Relaxed surfaces of VTi2ScO6 (R3)

Miller indices refer to the conventional cell with roughly a = 5.1 Å, c = 14.1 Å. A slab's termination, or an adsorbate's site, needn't be the most stable one. Unless it was free, the lattice is the bulk crystal's, which may come from another functional.

A (01-12) slab (24 O, 4 Sc, 8 Ti and 4 V atoms, net moment 0.6 μB), relaxed in r2SCAN with the first 16 atoms held:
40
Lattice="5.1044 0 0 0.0736 5.6542 0 0 0 28.4423" pbc="T T F"
Ti 2.491 0.152 11.639
Sc 0.04 2.977 11.601
O 1.637 4.238 12.344
O 1.025 1.362 12.439
V 2.604 2.561 13.086
Ti 0.143 5.441 13.067
O 3.4 0.636 13.428
O 4.397 3.503 13.575
O 0.803 5.34 14.867
O 1.79 2.552 15.006
Sc 2.563 0.541 15.309
Ti 5.088 3.371 15.347
O 4.16 1.803 16.052
O 3.622 4.581 16.147
V 0.023 0.125 16.794
Ti 2.666 3.005 16.776
O 1.805 1.631 7.529
O 0.871 4.373 7.467
Sc 2.534 5.391 7.922
Ti 0.29 2.63 8.048
O 4.225 1.051 8.512
O 3.638 3.739 8.609
Ti 2.688 2.195 9.278
V 0.079 4.985 9.331
O 1.836 0.26 9.821
O 0.948 3.098 9.789
O 3.334 2.091 11.141
O 4.368 4.987 11.281
O 0.892 3.851 17.155
O 1.806 1.082 17.296
O 3.312 2.921 18.577
O 4.305 0.127 18.66
Ti 2.467 0.963 19.089
Sc 0.113 3.678 19.092
O 1.634 5.039 19.849
O 1.037 2.076 20.004
Ti 4.953 0.465 20.383
V 2.71 3.343 20.46
O 3.505 1.497 20.801
O 4.366 4.417 20.873

A (0001) slab (36 O, 6 Sc, 12 Ti and 6 V atoms, net moment 0.5 μB), relaxed in r2SCAN with the first 20 atoms held:
60
Lattice="5.1044 0 0 0.0584 8.8732 0 0 0 28.5998" pbc="T T F"
Ti 2.871 2.186 12.176
Ti 0.348 6.623 12.176
O 3.532 0.627 13.08
O 1.098 2.351 13.085
O 3.827 3.577 13.148
O 1.009 5.064 13.08
O 3.68 6.788 13.085
O 1.304 8.013 13.148
Sc 0.261 0.727 14.038
Sc 2.842 5.163 14.038
V 0.302 3.694 14.505
V 2.883 8.13 14.505
O 1.857 0.798 15.5
O 4.439 5.235 15.5
O 4.592 2.084 15.552
O 2.095 3.802 15.561
O 2.069 6.52 15.552
O 4.677 8.238 15.561
Ti 2.786 2.248 16.424
Ti 0.263 6.685 16.424
Ti 0.248 3.568 7.83
Ti 2.83 8.004 7.83
O 3.726 0.564 8.403
O 1.006 2.023 8.401
O 3.633 3.662 8.393
O 1.203 5.001 8.401
O 3.589 6.459 8.399
O 1.111 8.101 8.395
Sc 2.793 2.086 9.314
Sc 0.27 6.524 9.314
V 0.239 0.614 9.693
V 2.82 5.05 9.691
O 4.388 2.154 10.81
O 1.866 6.587 10.806
O 2.032 0.717 10.854
O 2.004 3.465 10.852
O 4.612 5.15 10.852
O 4.586 7.899 10.852
Ti 0.227 3.604 11.674
Ti 2.804 8.037 11.673
Ti 0.269 0.775 16.943
Ti 2.881 5.243 16.919
O 3.677 0.912 17.793
O 1.252 2.187 17.783
O 3.591 3.665 17.769
O 1.144 5.363 17.776
O 3.842 6.644 17.817
O 1.069 8.12 17.785
Sc 0.293 3.775 18.975
Sc 2.879 8.178 19.014
V 2.843 2.27 19.117
V 0.326 6.719 19.126
O 2.028 0.8 20.188
O 4.527 2.326 20.165
O 1.97 3.716 20.166
O 4.61 5.229 20.186
O 2.01 6.75 20.203
O 4.558 8.17 20.202
Ti 0.278 0.808 20.71
Ti 2.861 5.22 20.707

A (10-14) slab (24 O, 4 Sc, 8 Ti and 4 V atoms), relaxed in r2SCAN with the first 18 atoms held:
40
Lattice="5.1044 0 0 -0.0152 7.4581 0 0 0 26.0872" pbc="T T F"
O 3.428 1.788 11.092
O 1.892 5.374 11.116
V 2.706 7.283 11.327
Ti 2.768 3.567 11.381
Sc 0.157 1.258 11.896
Ti 0.085 4.949 11.895
O 0.994 3.119 12.188
O 4.499 6.698 12.212
O 3.723 4.027 13.014
O 1.753 0.387 13.073
O 4.488 1.348 13.928
O 0.905 5.22 13.904
V 0.198 3.257 14.138
Ti 0.245 6.999 14.193
Ti 2.682 0.923 14.706
Sc 2.738 4.691 14.708
O 1.991 2.671 15.024
O 3.576 6.551 15
O 1.674 0.958 7.693
O 4.417 1.925 8.337
O 0.758 5.805 8.345
Ti 0.291 0.13 8.626
V 0.044 3.847 8.581
Ti 2.753 1.588 9.006
Sc 2.605 5.318 9.109
O 1.943 3.288 9.384
O 3.547 7.152 9.359
O 1.155 0.592 10.202
O 4.239 4.426 10.278
O 1.198 0.033 15.845
O 4.322 3.828 15.886
O 3.5 1.17 16.737
O 1.903 4.759 16.752
V 2.753 6.666 16.961
Ti 2.708 2.914 17.11
Ti 0.063 4.38 17.436
Sc 0.21 0.605 17.504
O 4.596 6.122 17.746
O 1.073 2.485 17.804
O 3.82 3.491 18.397

A (11-23) slab (60 O, 10 Sc, 20 Ti and 10 V atoms), relaxed in r2SCAN with the first 28 atoms held:
100
Lattice="8.8734 0 0 -2.6987 10.6923 0 0 0 25.8338" pbc="T T F"
O -0.092 0.897 10.997
O -1.442 6.243 10.997
Ti -0.106 2.865 11.615
Ti -1.456 8.211 11.615
Ti 5.724 2.507 11.962
Ti 4.375 7.853 11.962
O 5.77 4.445 12.628
O 4.42 9.791 12.628
Sc 2.747 0.838 12.789
O 0.046 4.48 12.806
O 2.765 4.493 12.849
Sc 1.398 6.185 12.789
O -1.303 9.826 12.806
O 1.415 9.839 12.849
V 8.654 0.435 13.027
O 7.279 2.021 12.978
V 7.305 5.781 13.027
O 5.93 7.368 12.978
O 1.118 2.067 13.075
O -0.232 7.413 13.075
O 4.328 2.09 13.253
O 2.978 7.436 13.253
Ti 4.314 4.058 13.871
Ti 2.964 9.404 13.871
Ti 1.271 3.7 14.218
Ti -0.079 9.046 14.218
O 2.666 0.292 14.884
O 1.316 5.638 14.884
Ti 5.839 0.236 7.772
Ti 4.49 5.583 7.772
O 5.761 2.023 8.104
O 4.411 7.369 8.104
O 2.644 1.992 8.429
O 0.015 2.096 8.423
O 1.295 7.338 8.429
O -1.334 7.442 8.423
Sc 1.391 3.631 8.454
O 5.913 4.788 8.505
Sc 0.042 8.977 8.454
O 4.564 10.134 8.505
V 7.272 3.288 8.605
O -0.218 4.831 8.573
V 5.923 8.635 8.605
O -1.568 10.177 8.573
O 2.953 5.004 8.672
O 1.604 10.35 8.672
Ti 1.198 1.062 9.469
Ti 4.195 1.66 9.462
Ti -0.151 6.408 9.469
Ti 2.846 7.006 9.462
O 1.327 3.22 10.452
O -0.023 8.566 10.452
O 4.479 3.292 10.606
O 7.205 3.293 10.622
Sc 5.82 4.994 10.561
O 3.129 8.638 10.606
O 5.855 8.639 10.622
Sc 4.47 10.34 10.561
O 2.776 0.772 10.73
O 1.427 6.118 10.73
O 5.532 0.857 10.844
V 2.855 4.574 10.779
O 4.182 6.203 10.844
V 1.506 9.92 10.779
O 5.862 0.313 15.023
Sc 7.226 1.982 15.017
O 4.513 5.659 15.023
Sc 5.877 7.328 15.017
O 8.567 0.332 15.138
O 7.218 5.678 15.138
O 2.861 3.215 15.229
O 1.512 8.561 15.229
V 4.234 1.612 15.253
O 5.586 3.228 15.343
V 2.885 6.958 15.253
O 4.237 8.574 15.343
O -0.141 3.315 15.48
O -1.49 8.662 15.48
Ti 5.934 4.784 16.382
Ti 0.035 5.341 16.374
Ti 4.584 10.13 16.382
Ti -1.314 10.687 16.374
O 7.145 1.429 17.179
Sc 2.729 3.184 17.231
O 5.795 6.776 17.179
Sc 1.38 8.53 17.231
O 1.329 1.608 17.285
O 4.114 1.669 17.34
O -0.02 6.954 17.285
O 2.765 7.015 17.34
V -0.224 2.853 17.413
O 7.318 4.382 17.44
V -1.573 8.199 17.413
O 5.969 9.728 17.44
O 1.144 4.354 17.56
O -0.205 9.7 17.56
O 4.343 4.524 17.69
O 2.994 9.871 17.69
Ti 5.576 0.965 18.05
Ti 4.227 6.311 18.05
